Relaxed structures: Fm-3m SrCl2(111) on Fm-3m CaF2(111)

4 cells of SrCl2(111) on 7 of CaF2(111), with [01-1] along [2-31]; the film is strained by +3.1% and +3.1% in the plane and −3.4% along its normal. The learned potential PET-MAD placed the film on the substrate, for up to three pairs of terminations. DFT then relaxed up to 6 Å on each side of the interface, with the rest of the substrate held and the rest of the film rigid, and the same atoms of each slab alone.

The interface (42 Ca, 40 Cl, 84 F and 20 Sr atoms), relaxed in r2SCAN+rVV10:
186
Lattice="-1.9187 9.9698 0 -7.6747 -6.6465 0 0 0 50.4" pbc="T T F"
F -5.752 -3.321 6.793
F -7.67 0.002 6.793
F -3.833 0.002 6.793
F -9.589 3.325 6.793
F -5.752 3.325 6.793
F -1.914 3.325 6.793
F -3.833 6.649 6.793
Ca -7.673 -2.217 7.602
Ca -3.835 -2.217 7.602
Ca -5.754 1.106 7.602
Ca -1.917 1.106 7.602
Ca -7.673 4.429 7.602
Ca -3.835 4.429 7.602
Ca -1.917 7.753 7.602
F -7.67 -4.431 8.392
F -5.752 -1.108 8.392
F -1.914 -1.108 8.392
F -7.67 2.216 8.392
F -3.833 2.216 8.392
F -5.752 5.539 8.392
F -1.914 5.539 8.392
F -7.674 -2.216 9.934
F -3.837 -2.216 9.934
F -5.756 1.107 9.934
F -1.918 1.107 9.934
F -7.674 4.431 9.934
F -3.837 4.43 9.934
F -1.918 7.754 9.934
Ca -7.678 -4.432 10.718
Ca -5.76 -1.108 10.718
Ca -1.922 -1.108 10.718
Ca -7.678 2.215 10.718
Ca -3.841 2.215 10.718
Ca -5.76 5.538 10.718
Ca -1.922 5.538 10.718
F -5.756 -3.325 11.507
F -7.675 -0.002 11.507
F -3.837 -0.002 11.507
F -5.756 3.322 11.507
F -1.919 3.322 11.507
F -3.837 6.645 11.507
F -1.919 9.968 11.507
F -7.675 -4.431 13.078
F -5.756 -1.108 13.078
F -1.919 -1.108 13.078
F -7.675 2.216 13.078
F -3.837 2.216 13.078
F -5.756 5.539 13.078
F -1.919 5.539 13.078
Ca -5.756 -3.323 13.861
Ca -7.675 0 13.861
Ca -3.837 0 13.861
Ca 0 0 13.861
Ca -5.756 3.323 13.861
Ca -1.919 3.323 13.861
Ca -3.837 6.646 13.861
F -7.675 -2.216 14.645
F -3.837 -2.216 14.645
F -5.756 1.108 14.645
F -1.919 1.108 14.645
F -7.675 4.431 14.645
F -3.837 4.431 14.645
F -1.919 7.754 14.645
F -5.756 -3.323 16.211
F -7.675 0 16.211
F -3.837 0 16.211
F 0 0 16.211
F -5.756 3.323 16.211
F -1.919 3.323 16.211
F -3.837 6.646 16.211
Ca -7.675 -2.216 16.994
Ca -3.837 -2.216 16.994
Ca -5.756 1.108 16.994
Ca -1.919 1.108 16.994
Ca -7.675 4.431 16.994
Ca -3.837 4.431 16.994
Ca -1.919 7.754 16.994
F -7.675 -4.431 17.778
F -5.756 -1.108 17.778
F -1.919 -1.108 17.778
F -7.675 2.216 17.778
F -3.837 2.216 17.778
F -5.756 5.539 17.778
F -1.919 5.539 17.778
F -7.67 -2.215 19.323
F -3.842 -2.211 19.323
F -5.759 1.104 19.322
F -3.838 4.431 19.333
F -1.92 1.086 19.367
F -7.695 4.442 19.367
F -1.901 7.766 19.367
Ca -7.66 -4.395 20.142
Ca -5.758 -1.107 20.11
Ca -1.96 -1.111 20.144
Ca -7.653 2.184 20.142
Ca -3.841 2.204 20.106
Ca -5.765 5.547 20.105
Ca -1.908 5.543 20.105
F -5.761 3.32 20.877
F -1.915 3.321 20.877
F -3.839 6.653 20.877
F -5.754 -3.221 20.961
F -7.589 -0.052 20.961
F -3.93 -0.047 20.962
F -0.002 0.001 20.958
F -3.834 2.149 22.369
F -5.815 5.569 22.366
F -1.864 5.577 22.366
F -7.62 -4.256 22.492
F -2.102 -1.143 22.493
F -7.557 2.081 22.491
F -5.762 -1.108 23.05
Ca -0.001 0.003 23.188
Ca -5.71 3.33 23.205
Ca -1.948 3.362 23.207
Ca -3.858 6.603 23.206
Ca -5.681 -3.46 23.395
Ca -7.835 0.008 23.401
Ca -3.76 0.134 23.401
F -3.838 4.431 23.615
F -1.785 1.206 23.895
F -7.657 4.268 23.89
F -2.077 7.825 23.888
F -3.779 -3.033 24.589
F -8.442 -1.845 24.598
F -5.091 1.571 24.586
Cl -6.723 -3.9 26.054
Cl -2.885 -0.517 26.073
Cl -7.728 1.125 26.069
Cl -3.867 4.437 26.478
Sr -3.845 -3.287 27.033
Sr -4.857 1.669 27.033
Sr -0.969 4.967 27.036
Sr -0.026 0.011 27.255
Cl -5.784 -1.102 27.961
Cl -1.872 2.168 28.013
Cl -6.83 3.861 28.016
Cl -2.883 7.298 28.011
Cl -3.864 -3.315 30.018
Cl -4.82 1.671 30.016
Cl -0.988 4.998 30.02
Cl -0.028 0.009 30.133
Sr -5.783 -1.098 30.951
Sr -1.945 2.226 30.951
Sr -6.742 3.887 30.951
Sr -2.905 7.211 30.951
Cl -6.742 -3.867 31.878
Cl -2.904 -0.544 31.878
Cl -7.701 1.118 31.878
Cl -3.864 4.441 31.878
Cl -5.782 -1.098 33.907
Cl -1.945 2.225 33.907
Cl -6.742 3.887 33.907
Cl -2.905 7.21 33.907
Sr -6.742 -3.867 34.834
Sr -2.905 -0.544 34.834
Sr -7.701 1.118 34.834
Sr -3.864 4.441 34.834
Cl -3.864 -3.313 35.76
Cl -0.026 0.01 35.76
Cl -4.823 1.671 35.76
Cl -0.986 4.995 35.76
Cl -6.742 -3.867 37.79
Cl -2.905 -0.544 37.79
Cl -7.701 1.117 37.79
Cl -3.864 4.441 37.79
Sr -3.864 -3.313 38.717
Sr -0.027 0.01 38.717
Sr -4.823 1.672 38.717
Sr -0.986 4.995 38.717
Cl -5.782 -1.098 39.634
Cl -1.945 2.225 39.634
Cl -6.742 3.887 39.634
Cl -2.904 7.21 39.634
Cl -3.865 -3.322 41.655
Cl -0.027 0.001 41.655
Cl -4.824 1.663 41.655
Cl -0.987 4.986 41.655
Sr -5.782 -1.109 42.567
Sr -1.944 2.215 42.567
Sr -6.741 3.876 42.567
Sr -2.904 7.2 42.567
Cl -6.744 -3.87 43.573
Cl -2.906 -0.546 43.573
Cl -7.703 1.115 43.573
Cl -3.866 4.438 43.573

The strained slab of Fm-3m SrCl2(111) alone (40 Cl and 20 Sr atoms), relaxed in r2SCAN+rVV10:
60
Lattice="-1.9187 9.9698 0 -7.6747 -6.6465 0 0 0 30.72" pbc="T T F"
Cl -6.752 -3.86 6.621
Cl -2.914 -0.537 6.621
Cl -7.711 1.125 6.621
Cl -3.874 4.448 6.621
Sr -3.876 -3.307 7.627
Sr -0.039 0.016 7.627
Sr -4.835 1.678 7.627
Sr -0.998 5.001 7.627
Cl -5.795 -1.093 8.538
Cl -1.958 2.231 8.538
Cl -6.754 3.892 8.538
Cl -2.917 7.216 8.538
Cl -3.872 -3.307 10.56
Cl -0.035 0.016 10.56
Cl -4.832 1.677 10.56
Cl -0.994 5.001 10.56
Sr -5.792 -1.092 11.477
Sr -1.954 2.232 11.477
Sr -6.751 3.893 11.477
Sr -2.914 7.216 11.477
Cl -6.75 -3.861 12.404
Cl -2.913 -0.538 12.404
Cl -7.71 1.123 12.404
Cl -3.873 4.447 12.404
Cl -5.791 -1.092 14.433
Cl -1.954 2.231 14.433
Cl -6.751 3.893 14.433
Cl -2.913 7.216 14.433
Sr -6.751 -3.861 15.36
Sr -2.914 -0.538 15.36
Sr -7.71 1.124 15.36
Sr -3.873 4.447 15.36
Cl -3.873 -3.308 16.287
Cl -0.035 0.016 16.287
Cl -4.832 1.677 16.287
Cl -0.995 5 16.287
Cl -6.751 -3.862 18.316
Cl -2.913 -0.538 18.316
Cl -7.71 1.123 18.316
Cl -3.873 4.447 18.316
Sr -3.873 -3.307 19.243
Sr -0.036 0.016 19.243
Sr -4.832 1.678 19.243
Sr -0.995 5.001 19.243
Cl -5.791 -1.092 20.16
Cl -1.954 2.231 20.16
Cl -6.751 3.893 20.16
Cl -2.913 7.216 20.16
Cl -3.873 -3.316 22.181
Cl -0.036 0.007 22.181
Cl -4.833 1.669 22.181
Cl -0.995 4.992 22.181
Sr -5.79 -1.103 23.093
Sr -1.953 2.22 23.093
Sr -6.75 3.882 23.093
Sr -2.912 7.205 23.093
Cl -6.753 -3.864 24.099
Cl -2.915 -0.541 24.099
Cl -7.712 1.121 24.099
Cl -3.874 4.444 24.099
